Relaxed surfaces of ZrC3Lu2N3Hf3 (Pmma)

Miller indices refer to the conventional cell with roughly a = 4.7 Å, b = 4.7 Å, c = 14.1 Å. A slab's termination, or an adsorbate's site, needn't be the most stable one. Unless it was free, the lattice is the bulk crystal's, which may come from another functional.

A (001) slab (6 C, 6 Hf, 4 Lu, 6 N and 2 Zr atoms), relaxed in r2SCAN:
24
Lattice="4.6553 0 0 0 4.6553 0 0 0 26.9002" pbc="T T F"
N 0 1.164 7.743
Lu 2.328 1.164 7.669
Lu 0 3.491 7.666
N 2.328 3.491 7.7
Hf 0 1.164 9.969
C 2.328 1.164 9.99
C 0 3.491 9.988
Hf 2.328 3.491 9.98
N 0 1.164 12.272
Hf 2.328 1.164 12.292
Zr 0 3.491 12.284
C 2.328 3.491 12.298
Zr 0 1.164 14.616
C 2.328 1.164 14.602
N 0 3.491 14.628
Hf 2.328 3.491 14.609
C 0 1.164 16.912
Hf 2.328 1.164 16.92
Hf 0 3.491 16.931
C 2.328 3.491 16.91
Lu 0 1.164 19.234
N 2.328 1.164 19.2
N 0 3.491 19.157
Lu 2.328 3.491 19.232

A (001) slab with CO added as an adsorbate (13 C, 12 Hf, 8 Lu, 12 N, 1 O and 4 Zr atoms), relaxed in r2SCAN with the first 24 atoms held:
50
Lattice="4.6553 4.6553 0 -4.6553 4.6553 0 0 0 26.9002" pbc="T T F"
Lu 0 3.491 6.416
Lu -2.328 5.819 6.419
Lu 2.328 5.819 6.419
Lu 0 8.147 6.416
N 0 1.164 6.493
N -2.328 3.491 6.45
N 2.328 3.491 6.45
N 0 5.819 6.493
Hf 0 1.164 8.719
Hf -2.328 3.491 8.73
C 0 3.491 8.738
Hf 2.328 3.491 8.73
C -2.328 5.819 8.74
Hf 0 5.819 8.719
C 2.328 5.819 8.74
C 0 8.147 8.738
N 0 1.164 11.022
C -2.328 3.491 11.048
Zr 0 3.491 11.034
C 2.328 3.491 11.048
Hf -2.328 5.819 11.042
N 0 5.819 11.022
Hf 2.328 5.819 11.042
Zr 0 8.147 11.034
C -2.327 5.82 13.338
Zr -0.002 1.168 13.371
Hf -2.325 3.49 13.362
N 0.001 3.492 13.373
Hf 2.321 3.49 13.362
Zr -0.003 5.812 13.371
C 2.327 5.819 13.357
N 0 8.147 13.361
Hf -2.33 5.818 15.63
C -0.005 1.17 15.666
C -2.322 3.487 15.664
Hf 0.006 3.497 15.736
C 2.329 3.498 15.674
C 0.006 5.821 15.676
Hf 2.325 5.817 15.65
Hf -0.003 8.144 15.699
N -2.328 5.816 17.792
N 0.022 8.17 17.837
N 0.008 3.498 17.928
Lu -0.052 1.139 18.029
Lu -2.352 3.443 18.028
N 2.321 5.812 18.013
Lu 2.356 3.527 18.087
Lu 0.037 5.849 18.087
C -2.417 5.715 19.147
O -1.611 6.549 19.776

A (001) slab with CO added as an adsorbate (13 C, 12 Hf, 8 Lu, 12 N, 1 O and 4 Zr atoms), relaxed in r2SCAN with the first 24 atoms held:
50
Lattice="4.6553 4.6553 0 -4.6553 4.6553 0 0 0 26.9002" pbc="T T F"
Lu 0 3.491 6.416
Lu -2.328 5.819 6.419
Lu 2.328 5.819 6.419
Lu 0 8.147 6.416
N 0 1.164 6.493
N -2.328 3.491 6.45
N 2.328 3.491 6.45
N 0 5.819 6.493
Hf 0 1.164 8.719
Hf -2.328 3.491 8.73
C 0 3.491 8.738
Hf 2.328 3.491 8.73
C -2.328 5.819 8.74
Hf 0 5.819 8.719
C 2.328 5.819 8.74
C 0 8.147 8.738
N 0 1.164 11.022
C -2.328 3.491 11.048
Zr 0 3.491 11.034
C 2.328 3.491 11.048
Hf -2.328 5.819 11.042
N 0 5.819 11.022
Hf 2.328 5.819 11.042
Zr 0 8.147 11.034
C -2.326 5.819 13.348
C 2.326 5.819 13.348
Zr 0 1.164 13.37
Hf -2.327 3.492 13.359
N 0 3.494 13.373
Hf 2.328 3.491 13.359
Zr 0 5.819 13.373
N 0 8.145 13.373
C 0.001 1.164 15.646
C -2.327 3.492 15.663
Hf 0.001 3.485 15.688
C 2.328 3.491 15.663
Hf -2.333 5.819 15.676
C 0 5.819 15.659
Hf 2.335 5.819 15.677
Hf 0.001 8.154 15.688
N 0.001 3.5 17.903
N -2.317 5.819 17.943
N 2.318 5.819 17.944
N 0.001 8.138 17.903
Lu 0.001 1.164 18.027
Lu -2.327 3.491 17.989
Lu 2.328 3.492 17.989
Lu 0 5.819 17.978
C -0.023 1.164 20.542
O -0.045 1.164 21.677
